Relaxed structures: amorphous In40Zn40Ga10Sn10 oxide

A learned potential made each cell by melting and quenching, and DFT then relaxed it at 0 K.

A cell of the glass, with its volume free (Ga5In17O58Sn4Zn17), relaxed in r2SCAN+rVV10:
101
Lattice="10.8545 0 0 0 10.8545 0 0 0 10.8545" pbc="T T T"
O 9.222 2.013 0.024
O 4.239 4.405 0.052
In 2.259 3.793 0.207
O 9.568 8.232 0.239
Zn 2.715 0.445 0.33
O 8.906 5.146 0.507
O 0.591 2.996 1.236
O 4.014 7.403 1.247
O 3.416 2.055 1.344
In 10.349 6.542 1.338
Ga 5.275 1.729 1.391
O 1.408 7.774 1.391
O 10.562 10.521 1.522
O 6.167 5.679 1.596
In 8.627 9.563 1.638
Zn 7.731 4.568 1.935
In 10.092 1.672 2.08
Zn 4.708 4.365 2.062
O 2.682 4.698 2.207
O 2.427 10.385 2.165
O 6.264 3.066 2.278
O 6.955 8.799 2.486
Sn 2.745 6.651 2.573
O 5.167 0.575 2.793
Sn 0.874 9.327 2.806
O 9.966 8.261 2.907
O 8.941 3.278 3.011
O 8.381 0.509 3.105
Zn 1.102 3.855 3.065
O 0.138 5.537 3.078
In 6.096 7.062 3.148
In 3.101 1.227 3.251
O 7.968 6.113 3.559
O 1.124 2.013 3.702
O 4.379 5.962 3.69
In 6.337 10.166 3.918
In 7.285 2.272 4
O 2.134 7.987 3.961
O 4.231 3.044 4.43
In 9.422 4.84 4.426
Zn 8.802 7.743 4.412
O 5.215 8.528 4.62
O 0.413 10.147 4.575
Zn 9.381 10.531 4.669
Ga 3.833 4.757 4.991
O 2.029 5.158 5.121
O 3.304 0.318 5.172
Zn 1.003 6.902 5.275
O 7.943 9.334 5.274
O 6.374 0.886 5.413
O 10.004 6.651 5.534
In 3.345 9.114 5.497
In 0.997 1.085 5.604
O 7.809 3.556 5.615
O 9.69 1.163 5.892
O 10.606 3.803 5.874
In 4.421 1.841 6.152
Zn 6.33 8.169 6.385
O 7.157 6.483 6.487
Ga 1.391 4.203 6.635
O 4.463 5.31 6.627
O 1.871 8.069 6.636
O 2.271 2.564 6.686
Zn 7.614 0.079 6.787
Sn 9.277 2.793 7.043
In 6.462 4.603 7.141
Zn 8.979 6.271 7.074
O 4.522 8.547 7.203
O 1.625 0.114 7.355
O 5.463 2.746 7.623
In 3.263 6.728 7.605
O 1.561 5.501 7.911
Zn 0.952 9.298 7.942
O 8.67 4.461 7.967
O 7.03 9.485 7.979
O 8.207 1.409 8.101
O 10.832 2.49 8.421
Ga 1.696 1.598 8.49
O 9.354 6.96 8.813
O 9.983 9.848 8.756
In 5.239 9.062 9.145
Zn 0.437 6.484 9.185
O 6.331 4.868 9.252
Zn 10.128 0.896 9.396
Zn 4.774 3.212 9.395
Sn 8.403 8.701 9.407
O 2.863 2.588 9.454
O 3.92 7.199 9.49
Zn 8.144 5.453 9.622
O 1.353 8.231 9.594
In 7.475 1.345 10.001
O 6.689 7.736 9.971
O 1.142 0.465 10.057
O 3.755 9.823 10.364
O 5.581 1.66 10.463
In 5.367 6.167 10.61
Zn 0.226 9.577 10.574
Zn 10.199 3.756 10.73
O 0.677 5.301 10.696
O 7.808 10.263 10.651
Ga 2.87 8.2 10.77

A cell of the glass, with its volume free (Ga4In18O58Sn4Zn17), relaxed in r2SCAN+rVV10:
101
Lattice="10.8723 0 0 0 10.8723 0 0 0 10.8723" pbc="T T T"
Zn 2.82 0.516 0.071
O 7.583 5.844 0.052
O 10.559 3.851 0.232
O 10.295 6.549 0.362
Sn 5.927 2.658 0.545
O 1.027 1.547 0.951
In 3.724 5.574 1.014
O 7.837 3.001 1.282
In 8.985 4.79 1.318
O 2.276 7.081 1.262
In 9.558 8.546 1.309
O 0.532 9.54 1.275
O 6.282 0.749 1.369
Zn 6.544 6.854 1.407
O 8.935 10.708 1.848
In 2.533 9.075 1.884
O 3.013 0.275 1.981
In 0.787 3.354 2.11
O 2.668 4.147 2.201
Zn 0.639 6.614 2.165
Sn 0.031 0.354 2.252
O 5.454 3.13 2.508
O 5.131 5.913 2.713
O 4.41 8.939 2.687
O 10.633 4.995 2.817
In 4.824 0.133 2.89
In 7.904 1.576 2.92
O 10.151 2.086 2.94
O 7.861 5.641 2.852
O 9.942 7.618 3.018
O 6.894 8.053 3.034
Zn 3.726 3.245 3.486
Ga 5.154 7.585 3.622
Sn 6.432 4.52 3.773
O 1.687 7.031 3.904
O 0.94 10.549 3.903
O 6.336 0.618 4.194
Sn 8.382 7.214 4.202
O 7.811 3.177 4.308
O 3.652 1.542 4.368
In 0.56 5.553 4.791
Ga 2.293 0.478 4.984
Zn 9.596 2.733 5.007
O 0.634 3.516 4.962
O 8.734 9.009 5
O 9.127 0.815 5.069
O 5.044 3.77 5.076
O 3.385 9.84 5.187
O 7.032 6.009 5.339
O 4.489 7.276 5.277
Zn 5.333 1.813 5.581
In 2.529 7.871 5.577
In 10.461 10.229 5.623
O 9.684 6.392 5.699
In 7.487 10.524 5.656
O 1.122 0.94 6.347
O 1.016 9.028 6.495
O 6.147 9.195 6.635
O 1.517 6.252 6.688
Zn 5.806 7.082 6.675
Ga 4.411 9.864 6.716
In 0.98 2.961 6.882
Zn 4.955 4.271 6.92
O 6.828 1.236 6.957
O 9.396 3.34 6.96
In 8.378 5.244 7.011
O 4.201 0.812 7.178
O 3.104 3.56 7.406
In 10.695 7.524 7.374
O 9.26 9.284 7.562
O 6.742 4.168 7.914
O 4.624 5.967 7.862
Zn 7.93 2.517 7.957
Zn 2.731 5.471 8.04
O 3.581 8.865 8.004
O 7.318 6.926 8.164
Zn 7.45 8.898 8.232
Zn 1.923 9.884 8.356
Zn 3.112 2.1 8.616
O 9.9 5.925 8.566
In 5.642 0.824 8.692
O 0.747 3.534 8.814
O 0.617 8.542 9.118
O 1.761 0.793 9.197
Zn 10.089 9.809 9.263
In 6.015 5.627 9.441
O 6.256 9.875 9.505
O 9.478 0.642 9.752
O 7.061 1.911 9.776
Ga 0.26 5.151 9.834
O 2.018 5.794 9.81
Zn 8.768 6.942 9.832
Zn 4.608 8.695 9.842
In 0.098 1.986 9.998
O 4.325 1.645 10.182
Zn 1.837 7.699 10.304
O 8.588 8.881 10.424
O 2.991 9.367 10.641
O 4.987 4.297 10.737
In 7.749 0.046 10.846
O 5.09 7.063 10.826

A cell of the glass, with its volume free (Ga4In16O57Sn5Zn17), relaxed in r2SCAN+rVV10:
99
Lattice="10.7885 0 0 0 10.7885 0 0 0 10.7885" pbc="T T T"
Zn 1.926 7.22 0.084
O 6.843 0.064 0.617
Ga 9.096 3.942 0.751
Zn 0.782 10.16 0.881
O 10.486 2.736 1.008
Zn 1.704 2.767 0.951
Sn 4.579 5.051 0.975
Zn 8.177 9.353 1.036
Zn 7.152 6.707 1.114
In 6.404 2.117 1.211
Zn 3.767 0.193 1.266
O 1.794 8.611 1.318
O 9.658 10.623 1.324
O 1.939 0.883 1.572
O 5.238 6.866 1.708
O 2.948 4.136 2.067
O 8.243 5.063 2.071
O 4.786 1.5 2.336
O 0.192 5.114 2.261
O 8.218 7.86 2.398
O 8.054 2.357 2.549
O 5.67 4.097 2.496
O 4.1 9.685 2.744
Zn 10.514 3.405 2.961
Ga 4.76 8.015 2.986
In 9.657 6.486 3.082
In 8.982 0.552 3.225
Zn 2.182 8.751 3.18
In 1.915 5.61 3.317
Zn 4.102 3.092 3.424
O 7.147 10.316 3.388
Zn 1.58 0.939 3.471
Sn 7.281 3.853 3.695
O 0.681 7.415 3.717
O 10.626 1.767 3.904
O 3.402 6.963 3.85
In 5.403 0.388 3.983
O 2.93 1.892 4.511
O 5.801 7.906 4.509
In 7.772 8.581 4.496
O 9.458 9.828 4.593
O 1.713 10.058 4.572
O 6.233 2.356 4.707
O 9.067 4.065 4.673
O 1.194 4.526 4.959
O 9.106 6.898 5.142
O 4.184 4.257 5.21
O 6.763 5.17 5.24
In 4.87 6.182 5.295
In 0.221 8.705 5.35
In 10.227 2.642 5.819
O 4.721 10.464 5.763
In 2.803 0.38 6.07
In 2.522 3.406 6.15
O 8.657 1.432 6.402
Sn 8.483 5.37 6.362
Zn 0.869 5.811 6.432
In 5.638 3.083 6.539
Zn 5.401 8.91 6.551
O 7.388 8.958 6.621
O 1.124 1.903 6.774
O 1.325 7.584 6.765
Zn 8.73 10.332 6.865
O 10.22 4.563 7.075
O 4.804 7.113 7.129
O 3.838 2.041 7.157
O 10.454 9.62 7.178
O 7.597 3.787 7.473
O 2.033 4.835 7.804
O 2.356 10.345 7.909
Ga 8.286 2.02 8.125
O 8.232 6.454 8.084
O 4.829 4.328 8.183
Zn 7.146 8.022 8.418
Sn 0.986 8.834 8.42
O 6.288 1.886 8.476
In 3.605 6.119 8.521
Zn 0.987 1.08 8.581
O 5.649 9.255 8.727
O 8.296 0.22 8.945
O 9.993 2.257 8.931
In 0.395 4.024 8.975
Zn 3.749 9.646 9.108
In 3.886 2.475 9.188
O 2.76 8.028 9.224
In 6.61 4.198 9.324
Sn 6.356 0.143 9.503
Ga 9.315 6.765 9.623
O 0.236 7.381 9.616
O 1.873 2.637 9.753
O 0.458 10.405 9.77
O 4.313 0.471 10.116
O 9.743 5.044 10.169
Zn 9.657 0.929 10.444
O 8.057 7.928 10.365
O 3.085 5.686 10.546
O 6.138 5.73 10.524
O 7.786 2.981 10.602
O 4.972 3.252 10.785

A cell of the glass, with its volume free (Ga4In18O59Sn4Zn18), relaxed in r2SCAN+rVV10:
103
Lattice="10.828 0 0 0 10.828 0 0 0 10.828" pbc="T T T"
O 10.636 8.434 0.122
O 2.531 8.267 0.193
O 6.27 0.919 0.382
In 9.628 4.493 0.444
O 9.132 0.366 0.511
Zn 7.34 7.238 0.695
O 3.249 2.519 0.807
O 10.717 2.586 0.836
O 7.648 9.09 0.813
O 1.564 10.686 0.935
In 1.321 6.605 0.958
O 8.094 3.252 1.185
O 3.161 5.376 1.216
O 4.351 10.115 1.196
Zn 9.591 9.479 1.438
Zn 1.481 1.776 1.497
Zn 4.662 6.63 1.537
Zn 6.603 4.307 1.783
O 10.527 5.655 1.835
In 6.322 10.357 1.9
Sn 2.714 9.361 2.018
In 9.186 1.672 2.196
O 6.535 6.224 2.224
In 3.396 3.752 2.64
O 3.795 7.813 2.789
O 1.174 7.817 2.876
O 5.413 3.472 3.057
O 10.092 10.515 3.156
O 7.418 0.786 3.323
O 2.1 2.296 3.305
O 8.751 7.946 3.252
Zn 10.267 6.786 3.355
O 6.175 8.981 3.397
O 2.381 10.104 3.828
O 9.636 2.849 3.88
O 2.546 5.21 3.867
Ga 2.595 7.032 3.931
Ga 6.09 2.018 3.966
Sn 6.987 7.184 3.972
O 4.739 0.771 4.093
Zn 0.654 9.606 4.399
In 8.654 9.813 4.502
Ga 9.255 4.362 4.838
O 7.795 5.479 4.82
In 2.713 1.063 4.874
O 10.696 5.575 4.902
O 5.283 6.53 4.895
In 5.609 9.971 5.094
Zn 10.387 1.91 5.417
O 6.692 2.846 5.473
In 1.836 4.388 5.577
O 7.326 8.56 5.617
O 10.263 8.667 5.621
O 2.284 7.408 5.72
O 1.301 2.437 5.966
In 6.1 4.787 5.956
O 9.173 0.52 6.058
O 4.003 4.427 6.234
O 1.277 10.6 6.336
O 9.301 3.482 6.522
O 4.238 9.357 6.5
In 0.168 6.914 6.575
In 4.339 7.153 6.65
O 6.388 0.268 6.699
O 3.589 1.301 6.786
In 7.701 1.889 7.02
Zn 2.287 9.059 7.034
O 1.273 5.295 7.364
Zn 7.685 7.821 7.393
In 10.176 10.004 7.383
O 6.178 6.605 7.533
O 9.254 6.407 7.704
Zn 1.662 1.202 7.756
Sn 4.765 0.045 7.872
In 3.886 3.174 7.869
O 7.035 4.1 7.95
Ga 8.847 4.6 7.976
O 3.321 7.741 8.348
O 0.69 8.491 8.254
O 8.662 9.032 8.576
Zn 2.365 6.186 8.842
O 2.11 2.719 8.875
Zn 0.818 4.066 8.913
O 0.215 0.318 9
O 8.092 1.46 9.023
O 5.058 1.801 8.965
O 3.982 5.001 8.987
O 5.683 9.721 9.213
O 3.007 10.536 9.19
O 9.781 3.688 9.298
In 6.111 5.555 9.364
Zn 9.706 7.351 9.547
Zn 4.341 8.46 9.901
In 7.607 10.375 9.91
Zn 9.956 1.638 10.025
O 0.79 5.793 9.954
Sn 1.233 9.622 10.005
Zn 6.934 2.523 10.317
O 8.304 6.043 10.311
In 4.168 0.911 10.72
Zn 3.775 4.094 10.654
O 5.486 7.105 10.672
O 5.808 4.058 10.807

A cell of the glass, with its volume free (Ga5In17O58Sn4Zn17), relaxed in r2SCAN+rVV10:
101
Lattice="10.8118 0 0 0 10.8118 0 0 0 10.8118" pbc="T T T"
In 10.519 3.795 0.056
Zn 5.048 8.324 0.079
O 5.61 6.566 0.303
Sn 1.516 9.331 0.257
O 6.74 1.436 0.539
O 5.275 3.635 0.566
Zn 7.552 6.375 0.643
O 9.658 2.078 0.73
O 1.693 2.506 0.682
Zn 9.552 8.223 0.713
O 3.162 5.057 0.982
O 9.081 10.072 1.038
Zn 5.166 0.422 1.212
In 7.263 3.385 1.398
In 1.399 5.907 1.622
O 0.659 7.942 1.601
O 5.596 9.421 1.581
Zn 0.347 1.343 1.782
In 3.509 3.072 1.824
O 1.42 10.511 1.87
O 10.511 4.629 2.042
Zn 7.509 9.477 2.016
O 8.238 7.624 2.138
In 4.845 5.783 2.154
O 6.94 5.363 2.308
O 4.397 1.252 2.742
O 3.661 7.402 2.659
O 8.065 3.096 3.242
Zn 4.968 8.806 3.249
O 2.127 2.892 3.429
Ga 9.945 3.519 3.428
O 4.703 4.106 3.407
In 0.516 9.312 3.373
O 10.293 1.698 3.529
O 7.075 10.544 3.633
O 1.766 5.748 3.705
Ga 7.555 6.44 3.71
Zn 2.733 1.119 3.807
Zn 8.347 1.189 3.806
O 6.403 7.869 4.312
Zn 5.557 0.797 4.387
Ga 2.899 7.248 4.397
O 9.698 10.034 4.389
Zn 0.025 6.131 4.528
O 1.49 10.772 4.633
Zn 6.367 3.599 4.652
O 9.082 7.012 4.716
In 2.985 4.265 4.769
O 1.155 7.939 4.84
O 3.867 8.891 4.84
O 10.253 4.353 5.034
In 8.063 9.015 4.959
O 6.987 5.308 5.247
Zn 10.666 0.7 5.325
O 6.975 1.819 5.326
O 3.908 0.909 5.5
O 3.692 6.107 5.601
O 4.78 3.64 6.11
Zn 5.388 8.418 6.165
In 2.635 10.01 6.198
Zn 8.256 6.171 6.469
O 2.05 3.411 6.562
Zn 0.283 7.843 6.585
O 7.107 9.815 6.64
O 9.73 1.631 6.665
In 10.628 3.51 6.895
Sn 3.78 2.216 7.033
In 5.208 5.53 7.007
In 7.678 1.02 7.136
O 0.711 9.671 7.076
O 6.506 7.155 7.27
O 0.69 6.033 7.372
O 9.275 7.747 7.37
O 4.035 9.105 7.437
O 9.096 4.834 7.837
O 2.699 0.705 7.997
O 5.387 1.15 7.978
In 7.576 8.597 8.448
In 2.077 4.906 8.46
O 3.806 5.929 8.576
Ga 10.678 9.992 8.631
O 6.081 4.338 8.704
O 8.88 10.412 8.729
O 7.804 2.184 8.925
O 0.641 3.149 8.937
O 3.467 3.126 8.941
Ga 7.867 4.063 8.941
Sn 4.355 10.334 8.916
In 10.148 6.562 8.963
O 6.056 9.514 9.609
Sn 2.073 1.781 9.675
In 5.582 2.394 9.688
O 0.19 8.492 9.769
O 0.837 0.173 9.942
O 8.488 7.351 10.029
Zn 4.657 5.199 10.113
O 0.695 5.575 10.293
O 3.297 9.058 10.292
O 3.99 0.917 10.42
In 8.524 0.719 10.49
O 8.366 4.483 10.697

A cell of the glass, with its volume free (Ga4In16O57Sn5Zn17), relaxed in r2SCAN+rVV10:
99
Lattice="10.7638 0 0 0 10.7638 0 0 0 10.7638" pbc="T T T"
O 0.194 5.126 0.049
O 2.189 8.571 0.403
O 8.623 1.634 0.714
Ga 7.32 2.976 0.672
O 4.111 10.755 0.652
Zn 3.968 4.665 0.968
O 7.135 9.857 1.021
In 6.393 7.245 1.077
O 2.499 5.906 1.269
O 5.8 2.288 1.379
O 10 8.013 1.411
O 10.566 0.032 1.497
O 3.232 2.786 1.615
O 8.325 4.307 1.565
O 5.576 5.374 1.669
In 1.44 1.638 1.845
Zn 3.387 7.597 1.771
Zn 0.903 9.105 1.885
Zn 5.379 10.128 1.918
Zn 0.839 5.022 1.974
Sn 8.544 0.07 2.088
O 5.115 8.259 2.431
Zn 9.277 3.06 2.842
O 7.535 7.003 2.831
O 0.431 3.224 2.876
Sn 4.56 2.317 3.009
In 6.98 4.982 3.198
O 2.52 8.535 3.229
Sn 9.337 7.65 3.328
O 4.787 0.407 3.436
O 8.13 1.535 3.372
O 0.238 6.179 3.492
O 1.763 0.675 3.613
O 8.476 9.544 3.643
O 0.129 8.774 3.958
O 5.8 3.442 4.066
Zn 5.918 7.895 4.156
O 3.247 3.072 4.438
O 8.448 3.989 4.434
In 3.269 10.222 4.495
Sn 1.52 7.459 4.653
Zn 10.019 10.249 4.798
In 1.107 2.276 4.892
Zn 10.009 5.067 4.886
O 5.903 6.047 4.851
Zn 4.336 4.828 5.004
In 7.253 2.238 5.172
O 8.884 6.666 5.209
O 3.077 6.311 5.337
O 5.123 9.074 5.544
O 10.173 1.201 5.592
O 5.344 1.357 5.932
O 0.528 4.062 5.854
O 2.327 8.994 5.876
Ga 3.891 2.389 6.146
O 2.467 1.183 6.261
In 7.127 5.747 6.517
O 0.787 6.879 6.478
O 10.02 9.25 6.614
In 3.996 7.719 6.705
O 6.935 3.695 6.803
O 3.841 4.083 6.828
Zn 1.912 5.122 6.852
Zn 5.868 10.493 6.859
O 7.577 0.952 6.956
In 9.605 7.211 7.232
In 9.493 0.299 7.445
O 7.577 7.543 7.479
Zn 10.393 3.673 7.609
In 1.12 8.954 7.647
O 5.295 6.388 7.791
O 9.257 5.208 8.022
Ga 2.006 1.307 8.102
O 1.375 3.01 8.117
Sn 7.391 2.573 8.344
O 2.914 8.276 8.424
O 0.655 0.1 8.504
O 9.375 2.221 8.564
Zn 4.181 4.995 8.558
O 5.834 9.515 8.565
O 2.245 5.53 8.768
O 3.534 0.704 8.869
Ga 6.335 7.661 8.867
O 10.679 7.79 9.091
O 8.922 10.219 9.491
O 6.309 1.49 9.567
Zn 1.707 3.852 9.841
O 7.365 3.955 9.835
In 3.823 9.463 9.847
Zn 7.01 10.468 9.885
O 3.873 3.781 9.992
In 10.234 0.992 10.238
In 8.971 5.3 10.185
In 1.505 6.84 10.182
O 7.806 7.113 10.232
O 5.08 7.709 10.309
Zn 9.347 8.494 10.392
In 4.374 1.828 10.478
O 1.15 2.101 10.656
